Relaxed surfaces of CsCu3Co4Mn2O12 (P-1)

Miller indices refer to the conventional cell with roughly a = 4.9 Å, b = 4.9 Å, c = 12.9 Å, alpha = 86.4°, beta = 97.3°, gamma = 120.0°. A slab's termination, or an adsorbate's site, needn't be the most stable one. Unless it was free, the lattice is the bulk crystal's, which may come from another functional.

A (111) slab (20 Co, 5 Cs, 15 Cu, 10 Mn and 60 O atoms, net moment 28 μB), relaxed in r2SCAN+U with the first 60 atoms held:
110
Lattice="8.5 0 0 -2.8367 13.2255 0 0 0 30.9721" pbc="T T F"
O -0.002 8.998 12.645
O 2.828 8.998 12.647
O 5.664 8.997 12.648
O 4.247 6.891 12.945
O -1.414 6.889 12.956
O 1.407 6.888 12.955
Cs 2.832 4.182 13.109
Cu 0.004 10.797 13.1
Cu 2.823 10.793 13.117
Cu 5.663 10.795 13.109
O 1.416 1.473 13.273
O 4.257 1.476 13.262
O 7.077 1.476 13.261
O -0.001 12.592 13.57
O 2.829 12.591 13.573
O 5.663 12.592 13.569
Mn -0.003 7.572 13.971
Co 2.83 7.629 13.985
Co 5.663 7.622 13.983
Co 4.25 0.135 14.611
Co 7.084 0.127 14.61
Mn 1.417 0.184 14.624
O -1.422 8.39 15.024
O 1.414 8.39 15.026
O 4.248 8.391 15.022
O -0.003 6.283 15.322
O 2.836 6.281 15.333
O 5.657 6.281 15.332
Cs 7.082 3.574 15.486
Cu -1.427 10.185 15.495
Cu 1.413 10.187 15.486
Cu 4.254 10.189 15.477
O 0.007 0.868 15.64
O 2.827 0.868 15.639
O 5.666 0.865 15.65
O 1.413 11.985 15.946
O 4.249 11.984 15.948
O -1.421 11.984 15.95
Mn 4.247 6.964 16.348
Co -1.42 7.022 16.363
Co 1.413 7.014 16.361
Co -0.003 12.745 16.987
Mn 2.83 12.802 17.001
Co 5.664 12.753 16.989
O -0.002 7.783 17.399
O 2.828 7.782 17.402
O 5.664 7.782 17.403
O 1.407 5.673 17.71
O 4.247 5.676 17.7
O 7.086 5.673 17.711
Cs 2.832 2.967 17.863
Cu 0.004 9.582 17.855
Cu 2.823 9.577 17.872
Cu 5.663 9.58 17.863
O 1.416 0.258 18.027
O 4.257 0.261 18.017
O 7.077 0.26 18.016
O -0.001 11.377 18.325
O 2.829 11.376 18.327
O 5.663 11.377 18.324
Cs 2.914 6.816 6.544
O 4.242 8.487 8.146
O -1.402 8.353 8.192
O 1.401 8.393 8.179
Mn -0.02 8.795 9.221
Co 5.655 8.911 9.229
Co 2.837 8.938 9.25
O -1.416 9.688 10.294
O 1.4 9.695 10.307
O 4.252 9.701 10.319
O -0.007 7.534 10.561
O 2.836 7.542 10.571
O 5.662 7.533 10.581
Cs 7.043 4.992 10.82
Cu -1.421 11.477 10.83
Cu 1.4 11.49 10.825
Cu 4.264 11.508 10.821
O 4.215 0.093 11.11
O 7.121 0.112 11.104
O 1.415 0.058 11.184
Mn 4.24 8.217 11.593
Co -1.421 8.28 11.609
Co 1.416 8.263 11.603
Co -0.004 0.686 12.225
Co 2.837 0.671 12.221
Mn 5.666 0.772 12.163
Co 2.832 6.477 18.748
Co 5.666 6.456 18.742
Mn -0.005 6.442 18.755
Co 1.411 12.119 19.37
Co 4.257 12.128 19.373
Mn -1.441 12.193 19.386
O -1.425 7.104 19.787
O 1.423 7.101 19.795
O 4.248 7.119 19.76
Cu 4.27 8.923 20.149
Cu -1.442 8.914 20.158
Cu 1.431 8.908 20.152
O 5.678 12.881 20.347
O -0.014 12.81 20.409
O 2.834 12.826 20.411
O -1.454 10.692 20.69
O 1.423 10.685 20.673
O 4.279 10.702 20.692
Co -0.001 11.458 21.736
Mn 2.802 11.587 21.746
Co 5.664 11.528 21.846
O -1.448 11.854 22.807
O 4.25 11.93 22.789
O 1.427 11.983 22.757

A (1-21) slab (20 Co, 5 Cs, 15 Cu, 10 Mn and 60 O atoms, net moment 30 μB), relaxed in r2SCAN+U with the first 60 atoms held:
110
Lattice="8.5002 0 0 2.8321 13.2235 0 0 0 30.9612" pbc="T T F"
O 2.831 10.213 12.645
O 5.661 10.213 12.646
O 8.498 10.212 12.648
O 7.08 8.106 12.945
O 4.24 8.104 12.956
O 9.919 8.103 12.956
Cs 5.666 5.399 13.103
Cu 2.832 12.011 13.103
Cu 5.654 12.012 13.101
Cu 8.51 12.01 13.105
O 1.413 2.695 13.25
O 4.252 2.692 13.26
O 7.092 2.695 13.25
O 2.834 0.586 13.558
O 5.671 0.586 13.56
O 8.501 0.585 13.561
Mn 2.83 8.788 13.971
Co 5.663 8.845 13.985
Co 8.497 8.837 13.983
Co 1.419 1.347 14.598
Mn 4.252 1.405 14.613
Co 7.085 1.355 14.6
O 4.248 9.606 15.025
O 7.081 9.607 15.022
O 9.911 9.607 15.023
O 2.83 7.5 15.323
O 5.669 7.497 15.334
O 8.49 7.497 15.333
Cs 1.416 4.793 15.481
Cu 4.26 11.404 15.482
Cu 7.082 11.405 15.481
Cu 9.904 11.405 15.479
O 2.842 2.089 15.628
O 5.663 2.089 15.627
O 8.502 2.086 15.638
O 4.253 13.203 15.938
O 7.083 13.203 15.939
O 9.916 13.204 15.936
Mn 7.08 8.181 16.348
Co 4.246 8.231 16.361
Co 9.913 8.239 16.363
Co 2.835 0.749 16.978
Co 5.669 0.741 16.976
Mn 8.502 0.798 16.991
O 2.831 9.001 17.4
O 5.66 9 17.401
O 8.498 9 17.403
O 4.24 6.891 17.711
O 7.08 6.894 17.701
O 9.919 6.891 17.712
Cs 5.666 4.187 17.858
Cu 2.832 10.799 17.858
Cu 5.654 10.799 17.857
Cu 8.51 10.798 17.86
O 1.413 1.483 18.005
O 4.252 1.48 18.016
O 7.092 1.483 18.006
O 2.833 12.597 18.317
O 5.666 12.597 18.314
O 8.503 12.597 18.316
Cs 5.738 8.073 6.503
O 7.076 9.698 8.144
O 4.232 9.612 8.177
O 9.934 9.572 8.192
Mn 2.813 10.017 9.222
Co 5.67 10.149 9.249
Co 8.49 10.125 9.228
O 4.236 10.914 10.308
O 7.085 10.905 10.316
O 9.917 10.91 10.295
O 8.496 8.748 10.58
O 2.827 8.753 10.559
O 5.668 8.755 10.572
Cs 1.376 6.209 10.794
Cu 4.26 12.716 10.818
Cu 7.082 12.701 10.828
Cu 9.906 12.712 10.81
O 1.461 1.327 11.087
O 7.044 1.318 11.088
O 4.251 1.284 11.169
Mn 7.074 9.429 11.591
Co 4.248 9.479 11.602
Co 9.913 9.497 11.608
Mn 8.502 2.005 12.137
Co 2.83 1.905 12.211
Co 5.674 1.891 12.206
Mn 2.829 7.672 18.747
Co 5.664 7.698 18.748
Co 8.499 7.674 18.741
Co 1.42 0.122 19.358
Co 7.089 0.121 19.358
Mn 4.253 0.177 19.357
O 4.252 8.338 19.785
O 7.08 8.333 19.763
O 9.911 8.329 19.78
Cu 7.077 10.138 20.143
Cu 9.909 10.14 20.148
Cu 4.275 10.15 20.157
O 2.83 0.837 20.381
O 5.661 0.826 20.38
O 8.504 0.843 20.377
O 4.274 11.927 20.681
O 7.067 11.931 20.666
O 9.931 11.916 20.68
Co 8.507 12.718 21.717
Mn 2.826 12.855 21.738
Co 5.686 12.78 21.765
O 1.44 0.035 22.731
O 7.101 0.052 22.728
O 7.066 13.188 22.742

A (1-21) slab (20 Co, 5 Cs, 15 Cu, 10 Mn and 60 O atoms, net moment 28 μB), relaxed in r2SCAN+U with the first 60 atoms held:
110
Lattice="8.5002 0 0 2.8321 13.2235 0 0 0 30.9612" pbc="T T F"
O 2.831 10.213 12.645
O 5.661 10.213 12.646
O 8.498 10.212 12.648
O 7.08 8.106 12.945
O 4.24 8.104 12.956
O 9.919 8.103 12.956
Cs 5.666 5.399 13.103
Cu 2.832 12.011 13.103
Cu 5.654 12.012 13.101
Cu 8.51 12.01 13.105
O 1.413 2.695 13.25
O 4.252 2.692 13.26
O 7.092 2.695 13.25
O 2.834 0.586 13.558
O 5.671 0.586 13.56
O 8.501 0.585 13.561
Mn 2.83 8.788 13.971
Co 5.663 8.845 13.985
Co 8.497 8.837 13.983
Co 1.419 1.347 14.598
Mn 4.252 1.405 14.613
Co 7.085 1.355 14.6
O 4.248 9.606 15.025
O 7.081 9.607 15.022
O 9.911 9.607 15.023
O 2.83 7.5 15.323
O 5.669 7.497 15.334
O 8.49 7.497 15.333
Cs 1.416 4.793 15.481
Cu 4.26 11.404 15.482
Cu 7.082 11.405 15.481
Cu 9.904 11.405 15.479
O 2.842 2.089 15.628
O 5.663 2.089 15.627
O 8.502 2.086 15.638
O 4.253 13.203 15.938
O 7.083 13.203 15.939
O 9.916 13.204 15.936
Mn 7.08 8.181 16.348
Co 4.246 8.231 16.361
Co 9.913 8.239 16.363
Co 2.835 0.749 16.978
Co 5.669 0.741 16.976
Mn 8.502 0.798 16.991
O 2.831 9.001 17.4
O 5.66 9 17.401
O 8.498 9 17.403
O 4.24 6.891 17.711
O 7.08 6.894 17.701
O 9.919 6.891 17.712
Cs 5.666 4.187 17.858
Cu 2.832 10.799 17.858
Cu 5.654 10.799 17.857
Cu 8.51 10.798 17.86
O 1.413 1.483 18.005
O 4.252 1.48 18.016
O 7.092 1.483 18.006
O 2.833 12.597 18.317
O 5.666 12.597 18.314
O 8.503 12.597 18.316
Cs 5.738 8.047 6.525
O 7.076 9.693 8.144
O 4.232 9.607 8.178
O 9.933 9.568 8.191
Mn 2.813 10.013 9.222
Co 5.67 10.146 9.248
Co 8.489 10.122 9.227
O 4.236 10.912 10.306
O 7.085 10.904 10.315
O 9.916 10.908 10.294
O 8.496 8.746 10.581
O 2.827 8.751 10.561
O 5.668 8.754 10.572
Cs 1.381 6.206 10.816
Cu 4.261 12.711 10.819
Cu 7.082 12.7 10.829
Cu 9.905 12.707 10.811
O 1.456 1.321 11.097
O 7.049 1.312 11.098
O 4.251 1.283 11.17
Mn 7.074 9.428 11.592
Co 4.248 9.478 11.603
Co 9.913 9.495 11.609
Co 2.831 1.904 12.213
Co 5.673 1.891 12.209
Mn 8.502 1.99 12.15
Mn 2.828 7.671 18.747
Co 5.665 7.697 18.748
Co 8.497 7.676 18.744
Co 1.429 0.128 19.362
Co 7.082 0.117 19.36
Mn 4.231 0.191 19.376
O 4.252 8.34 19.783
O 7.082 8.332 19.763
O 9.909 8.321 19.785
Cu 9.904 10.132 20.142
Cu 7.077 10.135 20.15
Cu 4.281 10.153 20.156
O 2.851 0.883 20.334
O 5.658 0.811 20.398
O 8.505 0.826 20.399
O 4.284 11.93 20.686
O 7.05 11.917 20.683
O 9.926 11.909 20.666
Co 8.503 12.686 21.728
Mn 2.805 12.814 21.738
Co 5.668 12.758 21.838
O 9.93 13.213 22.747
O 7.057 13.087 22.798
O 4.253 13.161 22.78

A (101) slab (12 Co, 3 Cs, 9 Cu, 6 Mn and 36 O atoms, net moment 18 μB), relaxed in r2SCAN+U:
66
Lattice="4.9075 0 0 -1.6406 14.0112 0 0 0 29.8306" pbc="T T F"
O 2.565 7.601 8.286
Co -0.813 8.34 8.744
O 0.732 9.358 9.053
O 0.067 6.932 9.585
Mn 1.644 7.874 9.854
Cu 0.817 10.999 9.875
O 3.271 8.801 10.356
O 0.9 12.765 10.417
O 2.471 6.455 10.852
Co 2.442 13.669 10.915
Cs 1.606 3.653 10.995
Cu 3.281 10.503 11.05
O 0.698 0.569 11.15
Co -0.796 7.313 11.246
O 0.833 8.24 11.642
O 3.28 12.223 11.718
Mn -0.017 13.234 12.046
O 0.015 5.864 12.161
Cu 0.813 9.968 12.334
O 3.212 0.09 12.499
Co 1.654 6.777 12.532
O 3.289 7.687 12.934
O 0.796 11.71 13.011
O 2.481 5.304 13.445
Co 2.432 12.618 13.408
Cu 3.27 9.422 13.605
Mn 4.104 6.156 13.812
O -0.838 13.515 13.75
O 0.831 7.119 14.237
O 3.25 11.152 14.299
O 0.008 4.751 14.746
Co -0.023 12.076 14.691
Cs 4.088 1.848 14.915
Cu 0.814 8.853 14.915
Co 1.65 5.631 15.139
O 1.619 12.956 15.085
O 3.284 6.554 15.532
O 0.796 10.587 15.594
Mn 2.43 11.551 16.019
O 2.465 4.192 16.08
Cu 3.264 8.284 16.226
Co 4.103 5.088 16.422
O -0.854 12.402 16.385
O 0.831 5.996 16.82
O 3.246 10.02 16.897
O 0.056 3.605 17.331
Co -0.027 10.929 17.298
Cu 0.814 7.739 17.496
O 1.612 11.843 17.67
Mn 1.644 4.473 17.784
O 3.254 5.484 18.113
O 0.794 9.467 18.188
Co 2.423 10.394 18.585
O 2.57 3.126 18.681
Cs 1.662 0.042 18.835
Cu 3.253 7.204 18.781
Co 4.093 4.037 18.916
O -0.844 11.252 18.978
O 0.727 4.941 19.413
O 3.263 8.905 19.475
Cu 0.81 6.707 19.956
Mn -0.017 9.833 19.977
O 1.56 10.774 20.246
O 0.895 8.348 20.777
Co 2.44 9.367 21.086
O -0.938 10.106 21.544

A (20-1) slab (20 Co, 5 Cs, 15 Cu, 10 Mn and 60 O atoms, net moment 30 μB), relaxed in r2SCAN+U with the first 45 atoms held:
110
Lattice="4.9075 0 0 -0.827 25.6661 0 0 0 28.0999" pbc="T T F"
Cu 0.814 13.184 11.928
O 0.813 11.332 12.029
O 2.455 9.368 12.137
Mn 4.084 10.28 12.086
O 0.823 4.208 12.434
O 2.457 2.243 12.534
Co 4.091 3.244 12.48
Cu 2.456 0.39 12.624
O 1.626 24.204 12.733
O 3.257 22.24 12.85
Co -0.01 23.211 12.79
Cs -0.007 19.659 12.989
O 1.637 17.079 13.128
O 3.268 15.115 13.245
Co -0.003 16.108 13.188
O 3.264 11.41 13.444
Cu 3.266 13.263 13.354
O -0.009 9.445 13.544
Co 1.63 10.409 13.498
O 3.266 4.285 13.841
O 0 2.321 13.949
Mn 1.638 3.373 13.892
Cu 0 0.468 14.05
Mn 2.443 23.23 14.208
O 4.081 24.282 14.151
O 0.815 22.318 14.259
Co 2.451 16.194 14.602
O 4.09 17.158 14.555
Cu 0.815 13.34 14.746
O 0.817 15.193 14.656
Co 4.084 10.495 14.912
O 0.812 11.488 14.855
O 2.444 9.524 14.972
Cs 4.088 6.943 15.111
O 0.824 4.363 15.25
Co 4.091 3.392 15.31
O 2.455 2.399 15.367
Cu 2.452 0.547 15.476
Co -0.01 23.359 15.62
O 1.624 24.36 15.566
O 3.258 22.395 15.666
Mn -0.003 16.323 16.014
O 1.626 17.235 15.963
O 3.268 15.271 16.071
Cu 3.267 13.418 16.172
O 3.171 3.981 8.22
O 0.102 2.055 8.298
Co 1.65 3.101 8.372
O 4.005 24.075 8.53
Cu 0.022 0.247 8.571
O 0.935 22.141 8.574
Co 2.458 23.086 8.671
Cs 1.94 19.606 9.546
Mn 4.094 3.155 9.589
O 2.479 2.106 9.714
O 0.773 4.123 9.652
Cu 2.455 0.282 9.865
Mn 0.001 23.069 9.898
O 3.326 22.085 9.998
O 1.614 24.11 9.954
O 1.515 16.868 10.317
O 3.351 14.931 10.44
Co -0.011 15.939 10.49
O 3.183 11.28 10.647
Cu 3.266 13.106 10.688
O 0.094 9.339 10.758
Co 1.62 10.279 10.773
O 3.272 4.129 11.008
Cs 1.652 6.639 10.967
O 0 2.179 11.12
Co 1.635 3.17 11.086
Cu 0.001 0.331 11.251
O 4.082 24.13 11.33
O 0.814 22.168 11.383
Co 2.452 23.136 11.395
Mn 2.448 16.06 11.716
O 4.033 17.043 11.709
O 0.839 15.018 11.846
O 0.037 9.576 16.349
O 3.246 11.585 16.257
Mn 1.629 10.532 16.403
Co 1.636 3.486 16.711
O 3.278 4.425 16.67
O 0.003 2.481 16.756
Cu 0.006 0.633 16.859
Co 2.451 23.455 17.018
O 4.086 24.439 16.955
O 0.811 22.497 17.095
Co 2.457 16.319 17.327
O 3.986 17.271 17.33
Cu 0.801 13.482 17.408
O 0.893 15.322 17.431
Cs 2.304 19.995 17.448
Co 4.074 10.61 17.621
O 0.718 11.667 17.66
O 2.549 9.745 17.779
O 0.776 4.558 18.028
O 2.476 2.549 18.164
Mn 4.101 3.608 18.2
Cu 2.454 0.721 18.257
O 1.615 24.549 18.358
O 3.315 22.535 18.469
Mn -0.004 23.511 18.516
Co 1.651 3.677 19.407
Cu 0.013 0.792 19.521
O 3.183 4.534 19.492
O 0.106 2.622 19.574
Co 2.444 23.596 19.728
O 3.994 24.632 19.768
O 0.925 22.694 19.88

A (1-10) slab (12 Co, 3 Cs, 9 Cu, 6 Mn and 36 O atoms, net moment 20 μB), relaxed in r2SCAN+U with the first 22 atoms held:
66
Lattice="4.9076 0 0 -0.8214 12.8913 0 0 0 28.4769" pbc="T T F"
O -0.003 8.625 12.414
Co 3.266 9.585 12.514
O 1.631 10.581 12.623
Cu 1.632 12.425 12.827
O 2.455 1.378 13.031
Co 0.821 2.375 13.14
O 4.089 3.335 13.239
O 2.44 8.47 13.815
Mn 0.812 9.379 13.916
O 4.081 10.426 14.03
Cu 4.077 12.271 14.228
O 0.002 1.223 14.436
Co 3.274 2.211 14.547
O 1.634 3.177 14.66
Cs 3.27 5.747 14.939
O -0.002 8.316 15.218
Co 3.266 9.282 15.331
O 1.63 10.27 15.442
Cu 1.641 12.114 15.65
O 2.458 1.067 15.848
Mn 0.821 2.115 15.962
O 4.1 3.023 16.062
O 2.286 9.071 8.267
Co 0.779 9.958 8.383
O 4.178 11.015 8.384
O 4.778 1.738 8.817
Cu -0.78 12.813 8.768
Co 3.287 2.813 8.943
O 1.753 3.635 8.915
Mn 3.242 9.844 9.641
O -0.072 8.86 9.653
O 1.66 10.906 9.855
Cu 1.607 12.703 10.114
O 2.419 1.614 10.277
Co 0.818 2.634 10.274
Cs 1.142 6.18 10.395
O 4.15 3.681 10.485
O 2.445 8.796 11.003
Co 0.802 9.739 11.118
O 4.083 10.727 11.221
Cu 4.094 12.573 11.432
O -0.002 1.532 11.633
Mn 3.279 2.584 11.742
O 1.65 3.475 11.815
O 2.451 8.176 16.666
Co 0.81 9.122 16.721
O 4.086 10.119 16.836
Cu 4.081 11.971 17.05
O -0.004 0.93 17.263
Co 3.278 1.924 17.352
O 1.642 2.872 17.458
O -0.052 7.994 18.044
Mn 3.269 8.96 18.206
O 1.653 10.014 18.209
Cu 1.584 11.842 18.37
O 2.411 0.754 18.625
Co 0.816 1.764 18.81
O 4.142 2.8 18.842
Cs 1.16 5.246 19.026
Co 0.814 8.904 19.424
O 2.34 7.975 19.476
O 4.178 9.898 19.63
Cu 4.096 11.731 19.703
O 4.812 0.628 20.069
Mn 3.271 1.705 20.064
O 1.74 2.568 20.269
